Relaxed structures from a DFT study of Te on P's site in free-standing monolayer phosphorene

They can include metastable forms and reference structures, such as a clean host or a free molecule. Learned potentials proposed many of the starting structures, and made any amorphous part.

A slab (P143Te, net moment 1 μB), relaxed in HSE06:
144
Lattice="19.7035 0 0 0 27.4992 0 0 0 18" pbc="T T F"
P 8.23 7.303 7.645
P 3.293 8.755 7.646
P 6.594 8.783 7.626
P 9.878 8.764 7.637
P 1.645 11.864 7.62
P 4.93 11.868 7.612
P 8.217 11.871 7.612
P 11.501 11.869 7.614
P 14.784 11.866 7.621
P 18.066 11.863 7.625
P 0.003 13.333 7.617
P 3.285 13.335 7.612
P 6.572 13.338 7.608
P 9.859 13.34 7.608
P 13.143 13.338 7.612
P 16.425 13.334 7.616
P 1.636 16.449 7.619
P 4.917 16.45 7.619
P 8.199 16.449 7.616
P 11.48 16.445 7.614
P 14.767 16.446 7.614
P 18.055 16.447 7.616
P 3.276 17.92 7.633
P 6.558 17.92 7.63
P 9.839 17.918 7.625
P 13.122 17.914 7.624
P 16.41 17.915 7.626
P 19.696 17.917 7.632
P 14.739 20.997 7.645
P 4.943 2.746 7.725
P 8.227 2.725 7.699
P 11.513 2.71 7.714
P 3.325 4.248 7.696
P 6.592 4.201 7.697
P 9.877 4.186 7.689
P 13.165 4.172 7.722
P 1.655 7.276 7.694
P 4.954 7.306 7.654
P 11.515 7.287 7.663
P 14.8 7.271 7.688
P 18.076 7.263 7.716
P 0.007 8.739 7.668
P 13.163 8.747 7.652
P 16.441 8.738 7.67
P 1.634 21.035 7.675
P 4.907 21.043 7.68
P 8.18 21.043 7.669
P 11.463 21.028 7.659
P 18.042 21.016 7.659
P 3.268 22.513 7.728
P 6.542 22.518 7.699
P 9.826 22.504 7.684
P 13.113 22.487 7.673
P 16.381 22.468 7.682
P 19.682 22.491 7.706
P 8.18 25.61 7.719
P 11.474 25.602 7.715
P 6.549 27.096 7.74
P 9.831 27.074 7.71
P 14.787 2.68 7.78
P 0.011 4.146 7.848
P 16.473 4.099 7.828
P 1.645 25.616 7.794
P 14.77 25.62 7.772
P 18 25.554 7.766
P 4.87 25.669 7.792
P 13.115 27.072 7.752
P 16.41 27.086 7.834
P 1.705 2.744 7.91
P 3.235 27.148 7.858
P 18.119 2.632 7.96
P 19.653 26.989 7.959
P 4.969 6.539 9.746
P 8.238 6.511 9.734
P 0.011 9.597 9.73
P 3.298 9.596 9.714
P 6.585 9.602 9.702
P 9.865 9.6 9.708
P 13.148 9.596 9.718
P 16.428 9.598 9.731
P 1.654 11.063 9.705
P 4.938 11.066 9.696
P 8.225 11.071 9.696
P 11.507 11.066 9.698
P 14.787 11.066 9.707
P 18.071 11.064 9.711
P -0.002 14.155 9.693
P 3.282 14.153 9.69
P 6.566 14.153 9.687
P 9.85 14.154 9.688
P 13.133 14.157 9.689
P 16.417 14.157 9.693
P 1.641 15.622 9.693
P 4.924 15.621 9.692
P 8.207 15.621 9.691
P 11.489 15.624 9.69
P 14.774 15.625 9.691
P 18.059 15.624 9.692
P 3.273 18.715 9.721
P 6.556 18.715 9.718
P 9.833 18.718 9.711
P 13.112 18.706 9.711
P 16.401 18.709 9.712
P 19.689 18.711 9.718
P 1.627 20.179 9.736
P 4.914 20.183 9.741
P 8.193 20.188 9.734
P 11.475 20.182 9.727
P 14.753 20.173 9.719
P 18.043 20.176 9.726
P 6.593 0.45 9.798
P 9.838 0.419 9.781
P 13.075 0.394 9.827
P 4.976 1.929 9.814
P 8.229 1.907 9.777
P 11.469 1.884 9.792
P 9.867 5.031 9.757
P 13.145 5.021 9.788
P 3.339 5.061 9.773
P 6.594 5.051 9.764
P 1.684 6.518 9.792
P 11.509 6.495 9.751
P 14.785 6.492 9.782
P 18.07 6.509 9.82
P 16.36 23.214 9.781
P 19.675 23.249 9.8
P 3.288 23.278 9.83
P 6.551 23.312 9.79
P 9.824 23.298 9.772
P 13.098 23.275 9.765
P 1.62 24.719 9.824
P 14.751 24.724 9.821
P 17.999 24.679 9.806
P 4.907 24.78 9.845
P 8.193 24.779 9.792
P 11.471 24.758 9.783
P 16.334 0.409 9.93
P 3.307 0.525 9.931
P 14.699 1.864 9.851
P 16.431 5.031 9.861
P 0.028 5.058 9.874
P 1.876 2.191 10.023
P 17.92 1.926 10.082
Te 19.614 0.112 10.392

A slab (P143Te, charge -1), relaxed in r2SCAN+rVV10:
144
Lattice="19.7268 0 0 0 27.5215 0 0 0 18" pbc="T T F"
P 0.001 27.009 7.415
P 9.864 4.175 7.748
P 4.925 7.268 7.729
P 8.216 7.277 7.718
P 11.512 7.277 7.718
P 14.803 7.268 7.728
P 0.001 8.723 7.729
P 3.272 8.726 7.719
P 6.568 8.743 7.702
P 9.864 8.745 7.698
P 13.16 8.743 7.701
P 16.455 8.727 7.719
P 1.64 11.868 7.679
P 4.925 11.872 7.674
P 8.217 11.874 7.671
P 11.511 11.874 7.671
P 14.803 11.872 7.674
P 18.088 11.868 7.679
P 0.001 13.341 7.665
P 3.281 13.34 7.665
P 6.57 13.342 7.665
P 9.864 13.342 7.665
P 13.158 13.342 7.665
P 16.447 13.34 7.665
P 1.64 16.474 7.666
P 4.923 16.474 7.667
P 8.217 16.472 7.665
P 11.511 16.472 7.665
P 14.805 16.474 7.667
P 18.088 16.474 7.665
P 0.001 17.946 7.653
P 3.281 17.946 7.664
P 6.57 17.941 7.67
P 9.864 17.94 7.67
P 13.158 17.94 7.669
P 16.447 17.946 7.663
P 1.638 21.071 7.679
P 4.911 21.067 7.692
P 8.212 21.058 7.683
P 11.516 21.058 7.682
P 14.816 21.067 7.691
P 18.09 21.071 7.679
P 0.001 22.538 7.652
P 3.275 22.545 7.682
P 6.564 22.527 7.693
P 9.864 22.52 7.688
P 13.163 22.527 7.692
P 16.453 22.545 7.681
P 1.634 25.604 7.656
P 8.216 25.633 7.702
P 11.512 25.633 7.702
P 18.094 25.604 7.656
P 4.902 25.683 7.729
P 14.826 25.683 7.729
P 6.578 27.111 7.735
P 9.864 27.101 7.713
P 13.149 27.111 7.735
P 4.931 2.675 7.801
P 8.217 2.707 7.751
P 11.511 2.707 7.751
P 14.797 2.675 7.801
P 3.25 4.1 7.836
P 16.478 4.1 7.835
P 6.559 4.163 7.768
P 13.168 4.163 7.768
P 1.637 7.248 7.759
P 18.091 7.248 7.759
P 3.236 27.134 7.764
P 16.492 27.134 7.764
P 1.616 2.609 7.941
P 18.112 2.609 7.941
P 0.001 4.098 7.887
P 6.621 0.374 9.835
P 9.864 0.393 9.809
P 13.107 0.374 9.835
P 8.235 1.864 9.833
P 11.493 1.864 9.833
P 6.578 5.01 9.847
P 9.864 5.011 9.831
P 13.15 5.01 9.847
P 4.935 6.482 9.833
P 8.221 6.48 9.819
P 11.507 6.48 9.818
P 14.793 6.482 9.832
P 0 9.593 9.808
P 3.285 9.592 9.797
P 6.572 9.593 9.781
P 9.864 9.593 9.776
P 13.156 9.593 9.781
P 16.443 9.592 9.797
P 1.643 11.062 9.783
P 4.928 11.061 9.772
P 8.218 11.06 9.765
P 11.51 11.06 9.764
P 14.8 11.061 9.771
P 18.085 11.062 9.783
P 0 14.176 9.759
P 3.282 14.176 9.757
P 6.571 14.174 9.752
P 9.864 14.174 9.75
P 13.157 14.174 9.752
P 16.446 14.176 9.756
P 1.641 15.646 9.764
P 4.927 15.643 9.757
P 8.218 15.641 9.751
P 11.51 15.641 9.751
P 14.801 15.643 9.757
P 18.087 15.646 9.764
P 0 18.764 9.761
P 3.276 18.763 9.764
P 6.569 18.757 9.762
P 9.864 18.758 9.761
P 13.159 18.757 9.761
P 16.452 18.763 9.764
P 1.637 20.235 9.787
P 4.924 20.227 9.777
P 8.216 20.224 9.766
P 11.512 20.224 9.766
P 14.804 20.227 9.776
P 18.091 20.235 9.787
P 0 23.347 9.791
P 6.564 23.343 9.782
P 9.864 23.329 9.78
P 13.164 23.343 9.782
P 3.266 23.352 9.792
P 16.462 23.352 9.791
P 1.622 24.823 9.801
P 4.918 24.811 9.798
P 8.22 24.799 9.785
P 11.508 24.799 9.786
P 14.81 24.812 9.798
P 18.106 24.823 9.801
P 3.327 0.38 9.896
P 16.401 0.381 9.896
P 4.983 1.825 9.879
P 14.744 1.826 9.879
P 0 5.015 9.947
P 3.299 5.01 9.902
P 16.429 5.01 9.901
P 1.653 6.477 9.879
P 18.075 6.477 9.879
P 1.841 2 10.105
P 17.886 2 10.105
Te 0 0.391 10.585

A slab (P143Te, charge -1), relaxed in r2SCAN+rVV10:
144
Lattice="19.7268 0 0 0 27.5215 0 0 0 18" pbc="T T F"
P 3.387 4.407 7.412
P 8.251 2.735 7.522
P 4.94 2.823 7.47
P 1.763 2.85 7.549
P 6.63 4.229 7.49
P 9.919 4.18 7.526
P 1.673 7.279 7.515
P 4.99 7.335 7.464
P 8.257 7.336 7.467
P 11.545 7.3 7.504
P 14.837 7.266 7.536
P 0.016 8.737 7.508
P 13.203 8.749 7.502
P 16.476 8.737 7.52
P 3.311 8.771 7.474
P 6.627 8.827 7.463
P 9.913 8.787 7.481
P 1.653 11.875 7.472
P 4.942 11.882 7.466
P 8.237 11.89 7.472
P 11.525 11.886 7.474
P 14.809 11.88 7.482
P 18.094 11.873 7.482
P 0.008 13.345 7.487
P 3.294 13.349 7.481
P 16.453 13.347 7.488
P 6.586 13.354 7.478
P 9.88 13.359 7.48
P 13.168 13.354 7.483
P 1.634 16.468 7.514
P 4.917 16.466 7.514
P 8.202 16.462 7.51
P 11.487 16.456 7.506
P 14.781 16.46 7.506
P 18.075 16.464 7.509
P 3.275 17.939 7.542
P 6.56 17.935 7.535
P 9.845 17.931 7.527
P 13.13 17.926 7.524
P 16.425 17.931 7.53
P 19.716 17.937 7.542
P 11.547 2.696 7.596
P 13.215 4.145 7.598
P 18.108 7.255 7.557
P 11.457 21.04 7.584
P 14.734 20.991 7.563
P 18.054 21.031 7.596
P 1.618 21.058 7.618
P 4.895 21.066 7.614
P 8.171 21.06 7.597
P 6.534 22.537 7.634
P 9.82 22.519 7.615
P 13.114 22.492 7.604
P 16.378 22.469 7.623
P 8.172 25.62 7.633
P 6.525 27.095 7.603
P 9.831 27.08 7.618
P 14.823 2.632 7.722
P 0.001 4.172 7.66
P 3.253 22.535 7.677
P 19.689 22.517 7.675
P 11.482 25.613 7.657
P 4.848 25.66 7.694
P 13.13 27.077 7.717
P 16.551 4.002 7.763
P 1.6 25.641 7.803
P 14.789 25.632 7.759
P 18.025 25.582 7.8
P 3.211 27.145 7.755
P 18.227 2.563 7.947
P 16.425 27.097 7.859
P 19.665 27.031 8.113
P 3.363 5.054 9.548
P 6.528 0.519 9.631
P 8.203 1.934 9.615
P 4.915 2.005 9.582
P 1.7 2.193 9.596
P 9.889 5.045 9.598
P 6.615 5.067 9.573
P 1.711 6.518 9.622
P 4.987 6.549 9.558
P 8.26 6.524 9.56
P 11.539 6.502 9.6
P 14.831 6.486 9.642
P 0.024 9.588 9.586
P 3.317 9.591 9.563
P 6.612 9.615 9.558
P 9.89 9.61 9.569
P 13.179 9.598 9.582
P 16.46 9.595 9.594
P 1.667 11.056 9.563
P 4.953 11.068 9.557
P 8.252 11.088 9.566
P 11.538 11.07 9.564
P 14.819 11.067 9.575
P 18.107 11.058 9.575
P 3.287 14.149 9.579
P 0 14.153 9.582
P 6.575 14.151 9.576
P 9.864 14.153 9.577
P 13.151 14.158 9.578
P 16.439 14.156 9.581
P 1.644 15.619 9.592
P 4.929 15.618 9.593
P 8.217 15.62 9.591
P 11.504 15.625 9.589
P 14.794 15.625 9.589
P 18.083 15.623 9.59
P 3.269 18.716 9.649
P 6.554 18.717 9.64
P 9.832 18.716 9.631
P 13.114 18.699 9.629
P 16.409 18.706 9.634
P 19.703 18.711 9.649
P 14.755 20.166 9.647
P 9.81 0.443 9.681
P 11.457 1.896 9.697
P 0.068 5.044 9.719
P 13.178 5.028 9.658
P 18.126 6.496 9.673
P 1.62 20.18 9.681
P 4.911 20.186 9.68
P 8.192 20.188 9.667
P 11.477 20.178 9.658
P 18.053 20.175 9.667
P 16.349 23.168 9.74
P 6.54 23.341 9.734
P 9.81 23.317 9.713
P 13.09 23.269 9.714
P 8.183 24.807 9.725
P 11.469 24.763 9.733
P 13.062 0.404 9.791
P 3.226 0.647 9.757
P 14.691 1.875 9.815
P 16.479 5.025 9.762
P 19.677 23.239 9.791
P 3.288 23.288 9.795
P 1.608 24.721 9.829
P 14.756 24.702 9.804
P 17.98 24.65 9.822
P 4.894 24.812 9.776
P 16.327 0.418 9.957
P 17.978 1.874 10.116
Te 19.531 27.47 10.588

A slab (P143Te, charge -1, net moment 2 μB), relaxed in r2SCAN+rVV10:
144
Lattice="19.7268 0 0 0 27.5215 0 0 0 18" pbc="T T F"
P 8.201 7.295 7.649
P 11.493 7.308 7.633
P 14.774 7.304 7.643
P 6.55 8.754 7.643
P 9.843 8.77 7.63
P 13.132 8.787 7.622
P 16.435 8.755 7.641
P 1.637 11.869 7.617
P 4.921 11.873 7.614
P 8.21 11.877 7.608
P 11.501 11.878 7.607
P 14.794 11.875 7.608
P 18.081 11.87 7.614
P 3.278 13.341 7.604
P 6.565 13.344 7.601
P 9.856 13.347 7.599
P 13.149 13.345 7.599
P 16.44 13.343 7.601
P 19.724 13.341 7.603
P 1.645 16.462 7.588
P 4.933 16.46 7.588
P 8.225 16.459 7.588
P 11.516 16.461 7.59
P 14.805 16.464 7.593
P 18.089 16.464 7.592
P 0.005 17.934 7.585
P 3.289 17.931 7.584
P 6.58 17.927 7.585
P 9.871 17.929 7.588
P 13.16 17.932 7.593
P 16.447 17.935 7.591
P 1.654 21.043 7.597
P 4.949 21.025 7.59
P 8.236 21.048 7.597
P 11.531 21.058 7.606
P 14.817 21.061 7.618
P 18.095 21.059 7.61
P 0.018 22.521 7.616
P 3.307 22.502 7.606
P 6.584 22.509 7.605
P 9.88 22.519 7.612
P 13.174 22.531 7.624
P 16.457 22.534 7.635
P 8.227 25.632 7.638
P 11.528 25.634 7.636
P 9.877 27.1 7.641
P 4.919 2.682 7.732
P 8.202 2.718 7.668
P 11.496 2.73 7.651
P 14.788 2.744 7.67
P 6.545 4.175 7.688
P 9.843 4.191 7.655
P 13.137 4.202 7.66
P 16.416 4.237 7.666
P 1.63 7.263 7.696
P 4.911 7.276 7.669
P 18.072 7.273 7.68
P 3.265 8.74 7.662
P 19.719 8.738 7.664
P 1.673 25.595 7.651
P 18.094 25.624 7.657
P 4.921 25.66 7.684
P 14.843 25.686 7.686
P 0.03 27.025 7.689
P 3.27 27.122 7.749
P 6.585 27.105 7.68
P 13.165 27.117 7.655
P 16.494 27.15 7.739
P 18.038 2.718 7.835
P 3.232 4.101 7.779
P 19.718 4.136 7.798
P 1.59 2.626 7.885
P 9.877 0.411 9.728
P 13.138 0.431 9.732
P 11.499 1.89 9.731
P 9.853 5.023 9.74
P 13.133 5.034 9.745
P 8.205 6.486 9.743
P 11.489 6.498 9.728
P 14.769 6.513 9.739
P 3.277 9.599 9.74
P 6.563 9.601 9.724
P 9.852 9.606 9.714
P 13.137 9.608 9.71
P 16.428 9.598 9.724
P 19.716 9.598 9.743
P 1.633 11.067 9.721
P 4.92 11.069 9.713
P 8.206 11.071 9.704
P 11.494 11.078 9.704
P 14.787 11.07 9.705
P 18.073 11.066 9.715
P 0 14.177 9.693
P 3.284 14.178 9.691
P 6.573 14.177 9.687
P 9.862 14.175 9.685
P 13.153 14.174 9.686
P 16.442 14.175 9.69
P 1.642 15.647 9.687
P 4.929 15.646 9.682
P 8.219 15.644 9.679
P 11.508 15.642 9.681
P 14.799 15.643 9.685
P 18.085 15.645 9.688
P 0.01 18.748 9.687
P 3.293 18.746 9.68
P 6.587 18.74 9.678
P 9.875 18.749 9.678
P 13.163 18.748 9.685
P 16.454 18.751 9.688
P 1.653 20.217 9.694
P 4.943 20.209 9.681
P 8.228 20.213 9.682
P 11.52 20.218 9.688
P 14.808 20.217 9.7
P 18.097 20.219 9.702
P 0.021 23.298 9.74
P 3.309 23.276 9.716
P 6.59 23.312 9.703
P 9.882 23.326 9.706
P 13.171 23.341 9.719
P 16.454 23.325 9.747
P 1.671 24.752 9.748
P 4.937 24.767 9.745
P 8.23 24.785 9.716
P 11.52 24.802 9.72
P 18.113 24.778 9.748
P 6.624 0.386 9.772
P 16.437 0.469 9.844
P 4.988 1.844 9.808
P 8.239 1.872 9.751
P 14.775 1.891 9.757
P 3.278 5.009 9.841
P 6.566 5.011 9.77
P 16.398 5.028 9.765
P 1.635 6.483 9.81
P 4.92 6.478 9.77
P 18.052 6.491 9.787
P 14.817 24.81 9.755
P 3.343 0.386 9.876
P 19.704 5.025 9.857
P 1.769 1.915 10.035
P 17.915 2.09 9.95
Te 0.066 0.126 10.416

A slab (P143Te, charge -1), relaxed in r2SCAN+rVV10:
144
Lattice="19.7268 0 0 0 27.5215 0 0 0 18" pbc="T T F"
P 1.595 2.826 6.888
P 3.338 26.936 7.079
P 4.851 2.748 7.16
P 3.229 4.246 7.219
P 1.635 25.548 7.182
P 5.011 25.507 7.21
P 6.582 27.053 7.232
P 8.183 2.702 7.303
P 19.599 4.124 7.342
P 6.541 4.178 7.273
P 4.905 7.281 7.323
P 8.198 7.284 7.348
P 3.266 8.755 7.338
P 4.941 16.47 7.347
P 3.295 17.939 7.343
P 6.591 17.935 7.347
P 4.956 21.037 7.323
P 8.266 21.04 7.345
P 1.636 21.082 7.341
P 3.313 22.514 7.313
P 6.613 22.496 7.321
P 8.263 25.624 7.33
P 0.247 27.263 7.251
P 9.85 4.157 7.377
P 14.786 7.249 7.41
P 18.061 7.23 7.425
P 1.627 7.275 7.359
P 11.491 7.273 7.381
P 6.55 8.749 7.353
P 9.849 8.748 7.363
P 13.147 8.731 7.384
P 16.434 8.714 7.409
P 19.691 8.717 7.381
P 1.637 11.87 7.356
P 4.928 11.876 7.351
P 8.217 11.876 7.357
P 11.508 11.869 7.366
P 14.796 11.863 7.376
P 18.079 11.863 7.373
P 3.281 13.342 7.355
P 6.573 13.346 7.355
P 9.866 13.341 7.362
P 13.155 13.335 7.369
P 16.438 13.334 7.371
P 19.72 13.337 7.363
P 1.648 16.471 7.351
P 8.239 16.469 7.355
P 11.531 16.475 7.363
P 14.812 16.476 7.367
P 18.091 16.475 7.363
P 0.008 17.945 7.353
P 9.885 17.94 7.359
P 13.173 17.949 7.365
P 16.452 17.949 7.366
P 11.562 21.087 7.373
P 14.846 21.124 7.393
P 18.094 21.104 7.378
P 9.898 22.53 7.36
P 0.003 22.573 7.377
P 13.193 22.578 7.401
P 16.483 22.609 7.4
P 11.569 25.674 7.434
P 9.886 27.111 7.381
P 11.49 2.686 7.459
P 13.162 4.133 7.485
P 16.493 3.956 7.644
P 14.916 25.812 7.567
P 13.179 27.182 7.552
P 14.754 2.61 7.656
P 18.214 25.981 7.679
P 16.508 27.359 7.769
P 18.175 2.538 7.956
P 1.168 1.325 8.705
P 3.116 0.296 9.111
P 4.719 1.847 9.201
P 6.409 0.404 9.295
P 4.967 24.811 9.339
P 1.697 24.863 9.339
P 8.069 1.863 9.378
P 0.046 4.94 9.425
P 3.247 4.93 9.378
P 6.531 4.957 9.378
P 1.653 6.445 9.445
P 4.884 6.411 9.402
P 8.163 6.441 9.427
P 3.279 9.569 9.435
P 6.561 9.574 9.442
P 9.847 9.576 9.449
P 1.636 11.037 9.444
P 4.918 11.044 9.438
P 8.205 11.046 9.443
P 0.005 14.174 9.45
P 3.29 14.175 9.443
P 6.579 14.176 9.442
P 9.87 14.174 9.447
P 1.648 15.645 9.442
P 4.935 15.645 9.437
P 8.226 15.644 9.443
P 11.517 15.643 9.45
P 0.017 18.782 9.44
P 3.299 18.775 9.427
P 6.593 18.765 9.433
P 9.893 18.767 9.446
P 4.95 20.237 9.419
P 8.243 20.231 9.437
P 1.661 20.251 9.431
P 6.596 23.331 9.404
P 3.312 23.364 9.385
P 8.23 24.808 9.423
P 9.734 0.411 9.462
P 9.819 4.991 9.459
P 13.117 5.018 9.542
P 18.106 6.407 9.519
P 11.459 6.471 9.476
P 14.78 6.474 9.514
P 13.141 9.572 9.467
P 16.432 9.571 9.484
P 19.72 9.567 9.461
P 11.497 11.041 9.453
P 14.787 11.041 9.467
P 18.078 11.039 9.465
P 13.159 14.171 9.454
P 16.446 14.173 9.456
P 14.803 15.642 9.454
P 18.09 15.643 9.452
P 13.183 18.783 9.452
P 16.462 18.779 9.456
P 11.534 20.244 9.454
P 14.827 20.256 9.467
P 18.102 20.252 9.46
P 9.88 23.344 9.451
P 0.058 23.397 9.473
P 13.195 23.371 9.499
P 16.532 23.428 9.496
P 11.523 24.816 9.504
P 11.371 1.882 9.554
P 16.412 4.993 9.631
P 14.844 24.848 9.584
P 13.011 0.41 9.658
P 18.182 24.906 9.656
P 14.616 1.909 9.765
P 16.313 0.505 9.918
P 17.86 2.046 10.261
Te 19.552 0.501 11.112

A slab (P143Te, charge -1, net moment 2 μB), relaxed in HSE06:
144
Lattice="19.7035 0 0 0 27.4992 0 0 0 18" pbc="T T F"
P 11.483 2.725 7.633
P 9.831 4.184 7.633
P 13.124 4.195 7.64
P 16.397 4.235 7.64
P 4.906 7.262 7.632
P 8.192 7.283 7.613
P 11.479 7.297 7.599
P 14.754 7.291 7.607
P 18.049 7.258 7.643
P 3.261 8.725 7.619
P 6.542 8.741 7.602
P 16.415 8.74 7.6
P 19.696 8.722 7.621
P 9.831 8.758 7.592
P 13.117 8.774 7.584
P 1.637 11.858 7.572
P 4.919 11.862 7.569
P 8.203 11.866 7.565
P 11.488 11.867 7.565
P 14.776 11.863 7.564
P 18.06 11.858 7.569
P 3.276 13.33 7.561
P 6.56 13.334 7.559
P 9.846 13.336 7.558
P 13.134 13.334 7.558
P 16.42 13.331 7.559
P 19.701 13.329 7.561
P 8.219 16.448 7.556
P 1.646 16.454 7.556
P 4.931 16.451 7.555
P 11.505 16.451 7.558
P 14.789 16.454 7.56
P 18.069 16.456 7.559
P 0.007 17.926 7.559
P 3.29 17.922 7.557
P 6.577 17.918 7.559
P 9.862 17.918 7.561
P 13.146 17.921 7.566
P 16.429 17.926 7.565
P 1.656 21.034 7.582
P 4.948 21.012 7.575
P 8.232 21.031 7.583
P 11.522 21.042 7.591
P 14.804 21.049 7.603
P 18.077 21.052 7.596
P 0.022 22.514 7.605
P 3.31 22.49 7.593
P 6.583 22.492 7.591
P 9.873 22.502 7.599
P 13.161 22.515 7.611
P 16.44 22.524 7.624
P 1.675 25.564 7.635
P 8.223 25.61 7.627
P 11.521 25.614 7.625
P 18.076 25.594 7.635
P 0.035 26.992 7.609
P 9.87 27.077 7.628
P 13.155 27.097 7.642
P 4.913 2.669 7.719
P 8.193 2.709 7.652
P 14.774 2.74 7.652
P 6.535 4.162 7.667
P 1.628 7.247 7.659
P 4.919 25.64 7.674
P 14.833 25.669 7.677
P 3.265 27.094 7.737
P 6.583 27.081 7.668
P 16.487 27.126 7.728
P 18.011 2.713 7.826
P 3.222 4.079 7.762
P 19.697 4.12 7.78
P 1.583 2.601 7.887
P 8.196 11.061 9.648
P 11.481 11.068 9.649
P 14.77 11.06 9.648
P 0.002 14.16 9.636
P 3.283 14.162 9.635
P 6.567 14.161 9.633
P 9.853 14.159 9.633
P 13.139 14.158 9.633
P 16.424 14.158 9.634
P 1.643 15.63 9.634
P 4.926 15.629 9.632
P 8.212 15.628 9.632
P 11.497 15.626 9.633
P 14.782 15.626 9.635
P 18.065 15.628 9.636
P 0.013 18.733 9.645
P 3.293 18.73 9.641
P 6.583 18.721 9.641
P 9.867 18.728 9.642
P 13.151 18.729 9.648
P 16.437 18.734 9.649
P 4.943 20.191 9.65
P 6.622 0.382 9.747
P 9.871 0.411 9.702
P 13.127 0.435 9.704
P 8.233 1.871 9.723
P 11.488 1.892 9.703
P 14.767 1.893 9.727
P 6.558 5.009 9.732
P 9.84 5.022 9.702
P 13.118 5.033 9.709
P 16.377 5.024 9.724
P 4.913 6.473 9.721
P 8.195 6.483 9.698
P 11.475 6.496 9.685
P 14.751 6.511 9.695
P 18.029 6.487 9.739
P 3.274 9.589 9.68
P 6.555 9.591 9.668
P 9.84 9.597 9.661
P 13.121 9.598 9.657
P 16.409 9.588 9.667
P 19.694 9.587 9.682
P 1.632 11.056 9.658
P 4.915 11.059 9.654
P 18.053 11.055 9.654
P 1.655 20.201 9.659
P 8.223 20.193 9.653
P 11.51 20.197 9.659
P 14.792 20.198 9.668
P 18.078 20.203 9.668
P 0.026 23.288 9.711
P 3.307 23.261 9.688
P 6.588 23.291 9.676
P 9.876 23.306 9.681
P 13.16 23.322 9.694
P 16.442 23.315 9.72
P 1.672 24.747 9.726
P 4.937 24.746 9.72
P 8.226 24.763 9.692
P 11.512 24.782 9.697
P 14.803 24.792 9.732
P 18.099 24.773 9.721
P 3.338 0.378 9.848
P 16.429 0.469 9.817
P 4.984 1.835 9.783
P 3.273 5.004 9.801
P 19.68 5.022 9.817
P 1.633 6.479 9.761
P 17.894 2.098 9.934
P 1.766 1.905 10.025
Te 0.068 0.14 10.445

A slab (P143Te, charge -2, net moment 1 μB), relaxed in r2SCAN+rVV10:
144
Lattice="19.7268 0 0 0 27.5215 0 0 0 18" pbc="T T F"
P 16.346 4.39 7.423
P 13.1 8.825 7.439
P 8.202 11.891 7.443
P 11.49 11.893 7.442
P 14.786 11.885 7.439
P 18.077 11.878 7.447
P 9.847 13.362 7.448
P 13.142 13.356 7.446
P 16.435 13.351 7.449
P 11.476 2.729 7.531
P 14.789 2.813 7.49
P 9.81 4.176 7.525
P 13.101 4.22 7.497
P 1.621 7.254 7.549
P 4.891 7.264 7.522
P 8.181 7.299 7.488
P 11.47 7.334 7.451
P 14.738 7.332 7.455
P 18.056 7.276 7.508
P 3.253 8.734 7.5
P 6.524 8.747 7.479
P 19.713 8.734 7.491
P 9.814 8.784 7.458
P 16.417 8.766 7.455
P 1.635 11.877 7.456
P 4.918 11.883 7.453
P 19.721 13.348 7.455
P 3.275 13.35 7.456
P 6.559 13.357 7.451
P 1.654 16.469 7.485
P 4.945 16.465 7.48
P 8.238 16.461 7.48
P 11.525 16.467 7.484
P 14.811 16.47 7.489
P 18.095 16.472 7.49
P 0.014 17.94 7.519
P 3.302 17.935 7.507
P 6.595 17.93 7.503
P 9.881 17.934 7.506
P 13.168 17.938 7.515
P 16.454 17.942 7.52
P 8.181 2.694 7.596
P 17.966 2.829 7.609
P 6.513 4.142 7.594
P 1.674 21.029 7.585
P 4.991 20.991 7.554
P 8.268 21.041 7.575
P 11.556 21.061 7.588
P 14.833 21.066 7.607
P 18.111 21.058 7.609
P 3.349 22.467 7.614
P 6.611 22.491 7.6
P 9.905 22.517 7.611
P 13.194 22.537 7.633
P 11.555 25.618 7.64
P 9.896 27.076 7.628
P 13.2 27.094 7.619
P 4.905 2.63 7.721
P 19.724 4.157 7.672
P 0.041 22.513 7.665
P 16.476 22.533 7.67
P 8.244 25.612 7.659
P 14.88 25.663 7.707
P 6.597 27.075 7.72
P 3.182 4.006 7.759
P 1.705 25.571 7.796
P 4.939 25.628 7.756
P 18.128 25.631 7.806
P 16.522 27.142 7.776
P 1.513 2.565 7.941
P 3.3 27.09 7.86
P 0.067 27.016 8.087
P 9.837 9.616 9.549
P 13.115 9.622 9.535
P 16.412 9.598 9.544
P 8.19 11.076 9.542
P 11.474 11.093 9.543
P 14.774 11.073 9.535
P 18.061 11.062 9.545
P 11.519 1.933 9.629
P 14.811 1.995 9.607
P 9.838 5.052 9.598
P 13.111 5.075 9.578
P 16.363 5.063 9.553
P 4.9 6.493 9.639
P 8.188 6.507 9.594
P 11.467 6.531 9.554
P 18.019 6.522 9.62
P 14.739 6.557 9.556
P 3.269 9.602 9.578
P 6.55 9.605 9.563
P 19.706 9.595 9.57
P 1.623 11.065 9.558
P 4.91 11.073 9.555
P 0.003 14.154 9.559
P 3.289 14.158 9.56
P 6.576 14.159 9.557
P 9.862 14.154 9.553
P 13.152 14.151 9.551
P 16.442 14.15 9.554
P 1.646 15.623 9.574
P 4.934 15.625 9.571
P 8.222 15.624 9.569
P 11.51 15.619 9.569
P 14.799 15.617 9.572
P 18.086 15.619 9.574
P 0.026 18.705 9.639
P 3.317 18.701 9.625
P 6.612 18.693 9.62
P 9.893 18.71 9.62
P 13.174 18.711 9.629
P 16.461 18.71 9.637
P 4.971 20.159 9.645
P 9.912 0.442 9.696
P 13.191 0.515 9.65
P 8.268 1.895 9.705
P 18.003 2.206 9.666
P 6.551 5.034 9.658
P 19.665 5.051 9.725
P 1.606 6.503 9.674
P 1.675 20.169 9.665
P 8.248 20.171 9.652
P 11.534 20.181 9.66
P 14.818 20.178 9.676
P 18.109 20.173 9.679
P 3.375 23.165 9.742
P 6.634 23.263 9.719
P 9.915 23.31 9.718
P 13.186 23.332 9.741
P 8.256 24.756 9.739
P 11.542 24.799 9.734
P 6.663 0.404 9.799
P 16.497 0.635 9.792
P 5.033 1.872 9.819
P 3.253 5.032 9.764
P 0.053 23.226 9.795
P 16.443 23.282 9.798
P 1.744 24.643 9.833
P 4.969 24.697 9.806
P 18.126 24.71 9.84
P 14.834 24.802 9.788
P 3.397 0.413 9.968
P 1.747 1.869 10.117
Te 0.2 27.464 10.577
